Relaxed surfaces of YbMgLi2S3 (Pnma)

Miller indices refer to the conventional cell with roughly a = 19.7 Å, b = 4.0 Å, c = 6.9 Å. A slab's termination, or an adsorbate's site, needn't be the most stable one. Unless it was free, the lattice is the bulk crystal's, which may come from another functional.

A (100) slab (8 Li, 4 Mg, 12 S and 4 Yb atoms), relaxed in r2SCAN with the first 12 atoms held:
28
Lattice="4.0272 0 0 0 6.9937 0 0 0 32.9891" pbc="T T F"
Yb 1.007 1.756 13.046
Yb 3.02 5.237 13.19
S 3.02 2.883 14.616
S 1.007 6.424 14.845
Li 3.02 0.742 15.566
Li 1.007 3.826 15.603
Mg 1.007 6.377 17.386
S 3.02 0.55 17.996
S 1.007 4.047 18.006
Mg 3.02 2.88 18.616
Li 3.02 0.329 20.399
Li 1.007 4.239 20.436
S 3.02 2.909 8.341
S 1.007 6.407 8.315
Mg 3.02 0.578 8.75
Mg 1.007 4.082 8.75
Li 3.02 2.93 10.717
Li 1.007 6.392 10.697
S 3.02 0.553 11.495
S 1.007 4.103 11.513
S 3.02 2.907 21.157
S 1.007 6.395 21.383
Yb 1.007 1.739 22.846
Yb 3.02 5.232 22.918
S 3.02 0.59 24.505
S 1.007 4.048 24.521
Li 3.02 2.889 25.235
Li 1.007 6.412 25.201

A (101) slab (16 Li, 8 Mg, 24 S and 8 Yb atoms), relaxed in r2SCAN:
56
Lattice="4.0272 0 0 0 20.7467 0 0 0 28.5" pbc="T T F"
Li 3.02 11.357 6.456
S 3.02 13.061 7.819
Li 3.02 19.489 7.993
S 3.02 17.289 8.695
S 1.007 20.596 8.848
Yb 1.007 12.273 9.347
Li 3.02 15.021 9.31
Yb 3.02 1.744 9.39
Li 3.02 5.038 9.575
S 1.007 3.633 9.685
Mg 1.007 18.081 9.652
S 3.02 7.412 9.856
Mg 1.007 8.744 10.325
S 3.02 10.883 10.948
S 1.007 14.334 11.032
Li 1.007 20.668 11.385
S 3.02 1.221 11.997
S 1.007 18.372 12.131
Mg 3.02 7.115 12.238
Yb 1.007 3.131 12.421
Li 1.007 10.695 12.357
Yb 3.02 13.279 12.573
Li 1.007 16.01 12.666
S 1.007 8.3 13.005
S 3.02 4.927 13.302
Mg 3.02 18.188 13.395
Li 1.007 6.04 14.205
S 3.02 15.717 14.181
Li 3.02 1.032 14.295
S 1.007 12.103 14.319
Mg 1.007 9.631 15.105
S 1.007 2.145 15.198
S 3.02 19.519 15.494
Li 3.02 11.809 15.834
Yb 1.007 14.541 15.927
Yb 3.02 3.942 16.079
Li 3.02 17.124 16.143
Mg 1.007 20.704 16.262
S 3.02 9.448 16.369
S 1.007 5.852 16.503
Li 3.02 7.152 17.115
S 3.02 13.486 17.468
S 1.007 16.936 17.552
Mg 3.02 19.075 18.175
S 1.007 20.407 18.644
S 3.02 3.439 18.815
Mg 3.02 9.738 18.848
Li 1.007 2.035 18.925
Yb 1.007 5.329 19.11
Li 1.007 12.798 19.19
Yb 3.02 15.547 19.153
S 3.02 7.224 19.652
S 1.007 10.531 19.805
Li 1.007 8.33 20.507
S 1.007 14.759 20.681
Li 1.007 16.462 22.044

A (101) slab (16 Li, 8 Mg, 24 S and 8 Yb atoms), relaxed in r2SCAN:
56
Lattice="4.0272 0 0 0 20.7467 0 0 0 28.5" pbc="T T F"
Li 3.02 10.74 7.208
S 3.02 12.894 7.834
Li 3.02 19.439 7.983
S 3.02 17.235 8.641
S 1.007 20.558 8.865
Li 3.02 14.941 9.207
Yb 3.02 1.68 9.42
Yb 1.007 12.221 9.412
Mg 1.007 8.693 9.471
Mg 1.007 17.983 9.638
S 1.007 3.556 9.719
Li 3.02 4.96 9.679
S 3.02 7.322 9.781
S 3.02 10.962 11.022
S 1.007 14.339 11.029
Li 1.007 20.61 11.418
S 3.02 1.209 12.023
S 1.007 18.315 12.089
Mg 3.02 7.278 12.191
Li 1.007 10.517 12.269
Yb 1.007 3.116 12.467
Yb 3.02 13.252 12.567
Li 1.007 15.985 12.686
S 1.007 8.265 13.128
S 3.02 4.946 13.24
Mg 3.02 18.169 13.373
Li 1.007 6.086 14.16
S 3.02 15.701 14.192
Li 3.02 0.986 14.34
S 1.007 12.118 14.308
Mg 1.007 9.65 15.127
S 1.007 2.127 15.26
S 3.02 19.555 15.372
Li 3.02 11.835 15.814
Yb 1.007 14.568 15.933
Yb 3.02 3.957 16.033
Li 3.02 17.303 16.231
Mg 1.007 20.542 16.309
S 3.02 9.505 16.411
S 1.007 5.864 16.477
Li 3.02 7.209 17.082
S 3.02 13.48 17.471
S 1.007 16.858 17.478
S 1.007 20.498 18.719
Li 1.007 2.112 18.821
S 3.02 3.516 18.781
Mg 3.02 9.837 18.862
Mg 3.02 19.126 19.029
Yb 1.007 5.392 19.08
Yb 3.02 15.598 19.088
Li 1.007 12.878 19.293
S 3.02 7.262 19.635
S 1.007 10.584 19.859
Li 1.007 8.38 20.517
S 1.007 14.925 20.666
Li 1.007 17.079 21.292

A (001) slab (16 Li, 8 Mg, 24 S and 8 Yb atoms), relaxed in r2SCAN with the first 28 atoms held:
56
Lattice="4.0272 0 0 0 19.5323 0 0 0 30.7123" pbc="T T F"
Li 1.007 7.281 12.189
S 1.007 4.878 12.409
S 1.007 17.805 12.429
S 1.007 11.265 12.473
Mg 1.007 15.264 12.476
Li 1.007 2.448 12.602
Yb 3.02 9.694 13.6
Yb 3.02 19.46 13.616
Li 1.007 12.214 14.614
S 1.007 1.498 14.742
Mg 1.007 5.498 14.739
S 1.007 8.039 14.786
S 1.007 14.644 14.806
Li 1.007 17.047 15.027
Li 3.02 2.485 15.686
S 3.02 4.888 15.906
S 3.02 11.493 15.926
Mg 3.02 14.034 15.973
S 3.02 18.034 15.97
Li 3.02 7.319 16.099
Yb 1.007 0.072 17.097
Yb 1.007 9.838 17.113
Li 3.02 17.085 18.11
Mg 3.02 4.268 18.236
S 3.02 8.268 18.239
S 3.02 1.727 18.283
S 3.02 14.654 18.303
Li 3.02 12.251 18.524
S 1.007 14.596 7.741
Li 1.007 12.251 7.856
Li 1.007 16.935 8.119
Mg 3.02 14.124 8.912
S 3.02 11.484 9.029
S 3.02 18.189 8.966
Yb 1.007 0.009 10.191
Yb 1.007 9.871 10.211
Li 3.02 17.064 11.036
Mg 3.02 4.195 11.242
S 3.02 8.254 11.229
S 3.02 14.682 11.317
S 3.02 1.706 11.35
Li 3.02 12.287 11.445
Li 1.007 7.245 19.267
S 1.007 4.85 19.396
S 1.007 17.826 19.362
S 1.007 11.278 19.483
Mg 1.007 15.337 19.471
Li 1.007 2.468 19.676
Yb 3.02 9.662 20.501
Yb 3.02 19.523 20.521
S 1.007 1.344 21.746
S 1.007 8.048 21.683
Mg 1.007 5.408 21.8
Li 3.02 2.597 22.594
Li 3.02 7.282 22.856
S 3.02 4.937 22.972
